Relaxed surfaces of Ir (C2/m)

Miller indices refer to the conventional cell with roughly a = 14.0 Å, b = 2.7 Å, c = 13.1 Å, beta = 90.1°. A slab's termination, or an adsorbate's site, needn't be the most stable one. Unless it was free, the lattice is the bulk crystal's, which may come from another functional.

A (001) slab (Ir32), relaxed in r2SCAN:
32
Lattice="2.6957 0 0 0 14.0196 0 0 0 27.4199" pbc="T T F"
Ir 0 0.124 7.229
Ir 0 1.569 9.203
Ir 1.348 13.105 9.197
Ir 1.348 3.847 9.316
Ir 0 6.17 9.329
Ir 1.348 8.485 9.324
Ir 0 10.786 9.32
Ir 0 12.415 11.44
Ir 1.348 0.729 11.454
Ir 0 3.06 11.477
Ir 1.348 5.393 11.518
Ir 0 7.718 11.521
Ir 1.348 10.061 11.504
Ir 1.348 2.268 13.663
Ir 1.348 6.961 13.746
Ir 0 9.299 13.709
Ir 1.348 11.614 13.711
Ir 0 13.951 13.674
Ir 0 4.624 13.757
Ir 0 1.5 15.902
Ir 1.348 3.832 15.943
Ir 0 10.851 15.916
Ir 1.348 13.194 15.899
Ir 0 6.163 15.966
Ir 1.348 8.497 15.98
Ir 1.348 0.723 18.091
Ir 0 3.045 18.104
Ir 1.348 10.126 18.1
Ir 0 12.428 18.096
Ir 1.348 5.324 18.217
Ir 0 7.807 18.223
Ir 1.348 6.768 20.191

A (201) slab (Ir64), relaxed in r2SCAN with the first 24 atoms held:
64
Lattice="2.6957 0 0 0 29.8263 0 0 0 26.635" pbc="T T F"
Ir 0 10.469 11.284
Ir 1.348 25.382 11.284
Ir 1.348 8.118 11.632
Ir 0 23.031 11.632
Ir 0 5.782 12.022
Ir 1.348 20.695 12.022
Ir 1.348 3.446 12.413
Ir 0 18.359 12.413
Ir 0 1.094 12.761
Ir 1.348 16.007 12.761
Ir 1.348 11.487 13.318
Ir 0 26.4 13.318
Ir 0 9.218 13.718
Ir 1.348 24.131 13.718
Ir 1.348 6.931 14.059
Ir 0 21.844 14.059
Ir 0 4.58 14.445
Ir 1.348 19.493 14.445
Ir 1.348 2.244 14.872
Ir 0 17.157 14.872
Ir 0 0 15.101
Ir 1.348 14.913 15.101
Ir 0 12.669 15.33
Ir 1.348 27.582 15.33
Ir 0 8.059 7.262
Ir 1.348 5.82 7.578
Ir 0 20.653 7.637
Ir 0 3.539 7.928
Ir 1.348 18.417 7.948
Ir 1.348 1.215 8.342
Ir 0 16.144 8.342
Ir 1.348 13.836 8.861
Ir 0 28.756 8.864
Ir 1.348 9.347 9.131
Ir 0 11.66 9.098
Ir 1.348 26.561 9.061
Ir 0 24.248 9.286
Ir 1.348 21.936 9.504
Ir 0 6.969 9.621
Ir 1.348 4.626 9.968
Ir 0 19.542 9.987
Ir 0 2.359 10.339
Ir 1.348 17.244 10.368
Ir 1.348 0.09 10.763
Ir 0 14.98 10.759
Ir 1.348 10.308 15.751
Ir 0 25.248 15.752
Ir 0 8.004 16.134
Ir 1.348 22.908 16.127
Ir 1.348 5.693 16.476
Ir 0 20.621 16.474
Ir 1.348 18.343 16.867
Ir 0 3.338 16.998
Ir 1.348 1.021 17.183
Ir 1.348 13.609 17.413
Ir 0 28.577 17.477
Ir 0 11.411 17.775
Ir 1.348 26.306 17.768
Ir 1.348 9.141 18.141
Ir 0 24.036 18.143
Ir 0 6.844 18.533
Ir 1.348 21.758 18.537
Ir 0 19.502 18.817
Ir 1.348 4.626 18.858

A (100) slab (Ir32), relaxed in r2SCAN:
32
Lattice="2.6957 0 0 0 13.1004 0 0 0 28.9793" pbc="T T F"
Ir 0 2.313 7.249
Ir 1.348 4.41 7.885
Ir 0 6.534 8.702
Ir 1.348 2.062 9.414
Ir 1.348 8.729 9.455
Ir 0 4.312 10.216
Ir 0 10.902 10.267
Ir 1.348 13.047 10.752
Ir 1.348 6.52 11.003
Ir 0 2.032 11.786
Ir 0 8.742 11.769
Ir 1.348 4.27 12.528
Ir 1.348 11.009 12.575
Ir 0 6.531 13.326
Ir 1.348 2.12 14.144
Ir 1.348 8.725 14.099
Ir 0 10.918 14.835
Ir 0 4.313 14.88
Ir 1.348 6.507 15.654
Ir 0 2.028 16.404
Ir 0 8.768 16.451
Ir 1.348 4.296 17.21
Ir 1.348 11.005 17.193
Ir 0 6.518 17.976
Ir 0 13.091 18.227
Ir 1.348 2.136 18.712
Ir 1.348 8.726 18.763
Ir 0 4.309 19.525
Ir 0 10.976 19.565
Ir 1.348 6.503 20.277
Ir 0 8.628 21.094
Ir 1.348 10.725 21.73

A (001) slab (Ir16), relaxed in r2SCAN with the first 6 atoms held:
16
Lattice="2.6957 0 0 -1.3478 7.0098 0 0 0 25.3402" pbc="T T F"
Ir 1.348 0.715 11.471
Ir 0 3.073 11.502
Ir 1.348 5.397 11.497
Ir 1.348 2.28 13.674
Ir 0 4.613 13.746
Ir 1.348 6.951 13.71
Ir 0 0.105 7.249
Ir 0 1.545 9.229
Ir 0 6.089 9.222
Ir 1.348 3.797 9.336
Ir 0 1.498 15.931
Ir 1.348 3.82 15.934
Ir 0 6.177 15.933
Ir 1.348 0.704 18.111
Ir 0 3.054 18.116
Ir 1.348 5.388 18.113

A (31-1) slab (Ir80), relaxed in r2SCAN with the first 32 atoms held:
80
Lattice="8.0924 0 0 -1.4484 13.2963 0 0 0 25.4689" pbc="T T F"
Ir -0.045 7.212 10.618
Ir 5.348 7.248 10.611
Ir 2.649 7.283 10.604
Ir 1.288 9.555 10.992
Ir 4.004 9.587 10.997
Ir 6.694 9.561 10.997
Ir -0.02 11.845 11.407
Ir 2.622 11.916 11.363
Ir 5.378 11.921 11.396
Ir 5.399 0.8 11.761
Ir 3.971 2.975 12.126
Ir 1.276 3.05 12.115
Ir 6.726 2.98 12.16
Ir -0.032 5.34 12.531
Ir 2.655 5.334 12.525
Ir 5.344 5.308 12.525
Ir 4.001 7.648 12.911
Ir 6.7 7.612 12.919
Ir 1.302 7.683 12.904
Ir -0.059 9.955 13.292
Ir 2.657 9.987 13.298
Ir 5.347 9.961 13.297
Ir 6.726 12.245 13.708
Ir 1.275 12.315 13.663
Ir 4.031 12.32 13.696
Ir 4.052 1.199 14.062
Ir 2.624 3.375 14.427
Ir -0.071 3.45 14.416
Ir 5.38 3.379 14.46
Ir 1.308 5.734 14.826
Ir 3.998 5.708 14.826
Ir 6.714 5.74 14.831
Ir 0.122 0.147 7.533
Ir 6.661 2.25 7.634
Ir 1.354 2.216 7.705
Ir 3.982 2.38 7.669
Ir 5.373 4.543 7.942
Ir -0.043 4.55 7.963
Ir 2.652 4.566 7.958
Ir 1.296 6.804 8.33
Ir 6.699 6.829 8.348
Ir 3.994 6.9 8.333
Ir 2.634 9.133 8.702
Ir -0.064 9.162 8.72
Ir 5.358 9.163 8.721
Ir 3.972 11.431 9.141
Ir 6.76 11.488 9.063
Ir 1.327 11.386 9.152
Ir 6.546 0.363 9.378
Ir -0.043 2.619 9.886
Ir 5.325 2.589 9.876
Ir 2.634 2.667 9.855
Ir 1.311 4.949 10.241
Ir 6.688 4.925 10.233
Ir 4.008 4.953 10.216
Ir 2.657 8.047 15.21
Ir 5.353 8.017 15.211
Ir -0.047 8.074 15.212
Ir 3.999 10.337 15.598
Ir 6.699 10.343 15.577
Ir 1.312 10.372 15.58
Ir -0.077 12.765 15.949
Ir 5.379 12.643 15.973
Ir 2.672 12.711 15.952
Ir 2.863 1.633 16.401
Ir 1.279 3.824 16.659
Ir 4.008 3.848 16.692
Ir 6.692 3.913 16.656
Ir -0.036 6.139 17.111
Ir 2.65 6.116 17.101
Ir 5.365 6.151 17.121
Ir 4.005 8.418 17.488
Ir 1.304 8.45 17.472
Ir 6.708 8.465 17.489
Ir -0.026 10.73 17.848
Ir 2.634 10.73 17.87
Ir 5.35 10.722 17.859
Ir 1.303 12.975 18.148
Ir -1.402 12.909 18.165
Ir 4.019 12.905 18.155

A (201) slab (Ir32), relaxed in r2SCAN with the first 13 atoms held:
32
Lattice="2.6957 0 0 -1.3478 14.9132 0 0 0 26.0782" pbc="T T F"
Ir 1.348 0.076 10.727
Ir 0 10.469 11.284
Ir 1.348 8.118 11.632
Ir 0 5.782 12.022
Ir 1.348 3.446 12.413
Ir 0 1.094 12.761
Ir 1.348 11.487 13.318
Ir 0 9.218 13.718
Ir 1.348 6.931 14.059
Ir 0 4.58 14.445
Ir 1.348 2.244 14.872
Ir 0 0 15.101
Ir 0 12.669 15.33
Ir 0 8.062 7.268
Ir 1.348 5.819 7.585
Ir 0 3.544 7.935
Ir 1.348 1.234 8.324
Ir 1.348 13.849 8.826
Ir 1.348 9.353 9.136
Ir 0 11.668 9.096
Ir 0 6.969 9.615
Ir 1.348 4.621 9.987
Ir 0 2.343 10.337
Ir 1.348 10.31 15.751
Ir 0 7.993 16.134
Ir 1.348 5.712 16.458
Ir 0 3.431 16.876
Ir 1.348 13.603 17.412
Ir 0 11.399 17.777
Ir 1.348 9.132 18.143
Ir 0 6.826 18.537
Ir 1.348 4.584 18.821

A (110) slab (Ir64), relaxed in r2SCAN:
64
Lattice="7.1382 0 0 -0.1151 13.0999 0 0 0 25.2305" pbc="T T F"
Ir 6.605 2.189 7.382
Ir 0.949 4.339 7.625
Ir 2.442 6.539 7.871
Ir 4.102 2.2 8.198
Ir 3.952 8.783 8.168
Ir 5.593 4.349 8.373
Ir 5.469 11.02 8.538
Ir -0.03 6.55 8.682
Ir 6.943 0.019 8.757
Ir 1.605 2.059 8.859
Ir 1.488 8.744 8.957
Ir 3.06 4.344 9.159
Ir 3.003 10.893 9.325
Ir 4.574 6.558 9.414
Ir 6.105 8.783 9.695
Ir 6.033 2.074 9.884
Ir 0.486 10.991 10.083
Ir 0.444 4.328 10.169
Ir 1.989 6.506 10.43
Ir 3.465 2.161 10.722
Ir 3.499 8.724 10.721
Ir 5.023 4.353 11.018
Ir 4.972 11.014 11.053
Ir 6.588 -0.001 11.349
Ir 6.547 6.558 11.303
Ir 1.008 2.103 11.556
Ir 0.928 8.771 11.592
Ir 2.496 4.345 11.898
Ir 2.471 10.94 11.919
Ir 4.013 6.578 12.179
Ir 5.537 2.09 12.485
Ir 5.546 8.766 12.458
Ir -0.041 10.996 12.745
Ir 7.088 4.32 12.772
Ir 1.483 6.509 13.052
Ir 3.025 2.146 13.312
Ir 3 8.742 13.332
Ir 4.569 4.316 13.638
Ir 4.488 10.983 13.675
Ir 6.088 6.528 13.927
Ir 6.046 13.087 13.882
Ir 0.524 2.072 14.178
Ir 0.473 8.734 14.213
Ir 1.997 4.362 14.51
Ir 2.031 10.926 14.509
Ir 3.507 6.581 14.801
Ir 5.01 2.096 15.148
Ir 5.053 8.759 15.061
Ir 6.601 11.013 15.347
Ir 6.53 4.303 15.535
Ir 0.922 6.528 15.816
Ir 2.493 2.193 15.906
Ir 2.436 8.742 16.071
Ir 4.008 4.343 16.273
Ir 3.891 11.027 16.371
Ir 5.526 6.536 16.549
Ir 5.691 13.068 16.473
Ir 0.028 2.066 16.693
Ir 7.041 8.737 16.857
Ir 1.394 10.886 17.032
Ir 1.544 4.303 17.062
Ir 3.055 6.548 17.36
Ir 4.547 8.747 17.605
Ir 6.03 10.897 17.848

A (312) slab (Ir80), relaxed in r2SCAN:
80
Lattice="8.0924 0 0 2.5923 13.9272 0 0 0 26.0945" pbc="T T F"
Ir 2.645 6.818 7.304
Ir 5.327 6.843 7.318
Ir 8.058 6.834 7.304
Ir 2.664 4.145 7.99
Ir 5.356 4.233 7.959
Ir 8.009 4.241 7.958
Ir 3.986 8.598 8.719
Ir 6.691 8.568 8.692
Ir 9.393 8.603 8.711
Ir 2.759 1.567 8.858
Ir 1.306 5.975 9.382
Ir 3.969 5.963 9.391
Ir 6.703 5.968 9.391
Ir 2.448 12.92 9.563
Ir 5.516 13.067 9.611
Ir 8.051 13.001 9.677
Ir 1.238 3.304 10.017
Ir 4.061 3.285 10.041
Ir 5.354 10.437 10.05
Ir 6.673 3.384 10.064
Ir 2.655 10.435 10.058
Ir 8.019 10.414 10.065
Ir 1.261 0.752 10.719
Ir 2.648 7.803 10.887
Ir 5.343 7.759 10.88
Ir 8.039 7.819 10.87
Ir 2.636 5.124 11.571
Ir 5.347 5.145 11.583
Ir 8.045 5.137 11.582
Ir 6.692 12.124 11.689
Ir 4.028 12.213 11.678
Ir 9.341 12.239 11.718
Ir 2.646 2.528 12.237
Ir 8.001 2.501 12.222
Ir 5.322 2.576 12.256
Ir 3.994 9.61 12.308
Ir 6.685 9.588 12.316
Ir 9.398 9.618 12.328
Ir 0 0 13.047
Ir 3.988 6.923 13.039
Ir 1.296 6.964 13.047
Ir 6.696 7.005 13.056
Ir 1.286 4.309 13.766
Ir 4 4.339 13.778
Ir 6.691 4.318 13.787
Ir 5.363 11.351 13.838
Ir 2.684 11.427 13.873
Ir 8.039 11.399 13.858
Ir 1.344 1.689 14.377
Ir 6.656 1.715 14.417
Ir 3.992 1.804 14.405
Ir 2.64 8.79 14.512
Ir 5.338 8.782 14.511
Ir 8.049 8.803 14.523
Ir 2.646 6.108 15.225
Ir 8.037 6.124 15.207
Ir 5.342 6.168 15.214
Ir 9.423 13.176 15.376
Ir 2.666 3.513 16.029
Ir 5.331 3.49 16.045
Ir 8.03 3.493 16.037
Ir 4.012 10.543 16.031
Ir 6.624 10.642 16.054
Ir 9.446 10.624 16.077
Ir 2.634 0.926 16.417
Ir 5.169 0.86 16.484
Ir 8.237 1.007 16.532
Ir 3.982 7.959 16.704
Ir 6.715 7.964 16.703
Ir 9.379 7.952 16.712
Ir 7.926 12.361 17.236
Ir 1.292 5.324 17.383
Ir 6.699 5.329 17.376
Ir 3.994 5.36 17.403
Ir 2.675 9.687 18.137
Ir 5.328 9.694 18.135
Ir 8.021 9.783 18.104
Ir 2.626 7.093 18.79
Ir 5.358 7.084 18.777
Ir 8.039 7.109 18.79

A (114) slab (Ir80), relaxed in r2SCAN:
80
Lattice="7.1382 0 0 1.9209 16.8581 0 0 0 24.4086" pbc="T T F"
Ir 5.556 11.425 7.302
Ir 5.047 13.994 7.531
Ir 3.468 8.193 7.708
Ir 4.54 16.628 7.797
Ir 3.02 10.809 7.935
Ir 2.296 2.495 8.199
Ir 2.516 13.448 8.188
Ir 1.655 4.907 8.269
Ir 0.979 7.569 8.368
Ir 1.995 16.108 8.434
Ir 7.605 10.275 8.525
Ir 7.126 12.915 8.701
Ir 6.531 1.986 8.778
Ir 6.649 15.547 8.88
Ir 5.538 7.078 8.972
Ir 4.537 3.633 9.059
Ir 5.074 9.656 9.141
Ir 4.138 1.198 9.295
Ir 4.517 12.3 9.483
Ir 3.038 6.433 9.59
Ir 4.009 14.983 9.738
Ir 2.469 9.108 9.888
Ir 1.546 0.762 9.981
Ir 0.932 3.343 10.185
Ir 1.944 11.785 10.155
Ir 7.515 5.897 10.286
Ir 8.585 14.422 10.4
Ir 7.051 8.584 10.567
Ir 6.142 0.209 10.666
Ir 6.564 11.251 10.842
Ir 4.999 5.256 10.946
Ir 6.051 13.857 11.057
Ir 4.534 7.971 11.274
Ir 5.596 16.433 11.326
Ir 4.016 10.613 11.512
Ir 2.499 4.767 11.709
Ir 3.525 13.302 11.777
Ir 1.978 7.427 11.941
Ir 3.058 15.968 12.05
Ir 0.509 1.666 12.204
Ir 1.469 10.095 12.204
Ir 7.019 4.222 12.358
Ir 8.099 12.764 12.468
Ir 6.552 6.889 12.632
Ir 7.578 15.423 12.7
Ir 6.061 9.578 12.897
Ir 4.481 3.758 13.083
Ir 5.543 12.219 13.134
Ir 4.026 6.334 13.352
Ir 5.078 14.935 13.463
Ir 3.514 8.939 13.567
Ir 2.014 3.123 13.743
Ir 3.026 11.607 13.842
Ir 1.492 5.768 14.008
Ir 2.562 14.294 14.122
Ir 2.007 16.847 14.223
Ir 0.995 8.405 14.254
Ir 6.61 2.57 14.427
Ir 7.608 11.083 14.521
Ir 6.068 5.207 14.67
Ir 7.039 13.757 14.818
Ir 5.56 7.891 14.926
Ir 4.018 2.134 15.113
Ir 5.003 10.535 15.267
Ir 5.54 16.557 15.35
Ir 4.539 13.113 15.437
Ir 3.428 4.643 15.529
Ir 1.625 1.346 15.631
Ir 2.951 7.275 15.708
Ir 2.472 9.915 15.884
Ir 0.944 4.083 15.974
Ir 1.96 12.621 16.04
Ir 8.422 15.284 16.139
Ir 5.86 0.837 16.21
Ir 7.561 6.743 16.22
Ir 7.057 9.382 16.473
Ir 5.537 3.562 16.612
Ir 6.609 11.998 16.7
Ir 5.03 6.197 16.878
Ir 4.521 8.766 17.107
